Relaxed structures: SrZr0.75Hf0.25O3/KNbO3 on SrZr0.75Hf0.25O3(001)

Each layer is strained to the substrate's lattice, and an alloy is one ordered cell. In a superlattice, the layers' middles were held while the interfaces relaxed.

Bulk SrZr0.75Hf0.25O3, strained in its (001) plane, started from a⁻a⁻c⁻ tilts (SrZr0.75Hf0.25O3), relaxed in r2SCAN:
{"group": "P-1", "cell": {"a": 5.804, "b": 5.804, "c": 8.242, "alpha": 90.1, "beta": 90.12, "gamma": 90.0}, "sites": [["Hf", "1h", 0.5, 0.5, 0.5], ["O", "2i", 0.0432, 0.9571, 0.2501], ["O", "2i", 0.2023, 0.2977, 0.0001], ["O", "2i", 0.2117, 0.7096, 0.5384], ["O", "2i", 0.2935, 0.7934, 0.9618], ["O", "2i", 0.2943, 0.2075, 0.4998], ["O", "2i", 0.4577, 0.5423, 0.251], ["Sr", "2i", 0.0052, 0.5052, 0.2457], ["Sr", "2i", 0.4944, 0.9945, 0.2558], ["Zr", "1a", 0, 0, 0], ["Zr", "1b", 0, 0, 0.5], ["Zr", "1e", 0.5, 0.5, 0]]}

A superlattice of the two layers (3 Hf, 11 K, 11 Nb, 72 O, 13 Sr and 10 Zr atoms), relaxed in r2SCAN:
120
Lattice="5.804 0 0 0 5.804 0 0.0038 -0.0048 48.4223" pbc="T T T"
O 4.412 1.425 0.004
K 2.9 0.088 1.993
O 2.828 2.849 2.041
K 5.789 2.984 1.996
O 0.088 5.778 1.954
O 4.401 1.42 3.94
O 4.321 4.335 3.941
Nb 0.011 0.208 3.97
O 1.412 1.426 3.995
Nb 2.896 3.125 3.959
O 1.481 4.343 3.995
O 5.792 5.78 5.94
K 2.908 0.061 5.969
O 2.913 2.868 5.951
K 5.8 2.958 5.969
Nb 5.804 0 7.916
O 1.451 1.451 7.916
O 4.353 1.451 7.916
Nb 2.902 2.902 7.916
O 1.451 4.353 7.916
O 4.353 4.353 7.916
K 2.902 0 9.895
O 5.804 0 9.895
O 2.902 2.902 9.895
K 5.804 2.902 9.895
Nb 5.804 0 11.874
O 1.451 1.451 11.874
O 4.353 1.451 11.874
Nb 2.902 2.902 11.874
O 1.451 4.353 11.874
O 4.353 4.353 11.874
K 2.902 0 13.853
O 5.804 0 13.853
O 2.902 2.902 13.853
K 5.804 2.902 13.853
Nb 0.202 -0.002 15.83
O 1.416 1.415 15.825
O 4.32 1.487 15.847
Nb 3.101 2.902 15.835
O 4.321 4.317 15.842
O 1.417 4.389 15.82
K 3.004 0.005 17.775
K 0.112 2.904 17.801
O 2.803 2.908 17.793
O 5.783 5.791 17.812
O 4.324 1.479 19.707
O 4.298 4.357 19.75
Nb 0.183 0.005 19.791
Nb 3.108 2.913 19.775
O 1.456 1.391 19.861
O 1.45 4.41 19.877
O 5.564 0.006 21.684
O 2.999 2.825 21.697
Sr 3.004 0.093 21.783
K 0.066 2.937 21.788
O 1.753 4.633 23.564
O 1.286 1.639 23.724
Zr 2.892 2.902 23.849
Zr 0.06 5.78 23.834
O 4.174 1.252 24.011
O 4.556 4.177 24.098
Sr 2.944 5.672 25.831
O 0.383 0.043 25.876
Sr 5.788 2.745 25.857
O 2.527 3.027 25.887
O 4.159 1.261 27.6
O 4.56 4.14 27.638
Zr 5.805 -0.003 27.927
Hf 2.916 2.91 27.928
O 1.272 1.649 28.212
O 1.656 4.54 28.243
Sr 2.871 0.165 29.962
O 3.327 2.794 29.966
Sr 0.038 3.062 29.956
O 5.379 5.709 29.973
O 1.243 1.66 31.702
O 1.662 4.562 31.705
Zr 5.805 -0.002 32.021
Zr 2.903 2.9 32.021
O 4.145 1.239 32.336
O 4.564 4.14 32.339
O 0.429 0.1 34.072
Sr 5.772 2.737 34.077
O 2.482 2.997 34.08
Sr 2.938 5.638 34.077
O 4.159 1.263 35.807
O 4.539 4.154 35.806
Zr 5.806 -0.003 36.121
Hf 2.904 2.899 36.121
O 1.269 1.645 36.437
O 1.649 4.536 36.435
Sr 2.87 0.161 38.165
O 3.326 2.802 38.162
Sr 0.036 3.061 38.165
O 5.38 5.699 38.17
O 1.243 1.657 39.91
O 1.664 4.56 39.909
Zr 2.907 2.898 40.217
Zr 5.804 5.799 40.218
O 4.143 1.233 40.537
O 4.569 4.134 40.539
O 0.412 0.092 42.275
Sr 5.774 2.73 42.289
O 2.498 2.998 42.276
Sr 2.935 5.631 42.285
O 4.125 1.224 44.059
O 4.568 4.12 44.078
Hf 2.881 2.884 44.315
Zr 0.02 5.789 44.318
O 1.21 1.694 44.583
O 1.697 4.581 44.593
Sr 2.908 0.09 46.411
O 3.213 2.811 46.355
Sr 5.775 2.982 46.414
O 5.521 5.765 46.396
O 1.423 4.395 48.139
O 1.412 1.407 48.153
Nb 5.765 0.044 48.41
Zr 2.887 2.953 48.397
O 4.393 4.397 48.409
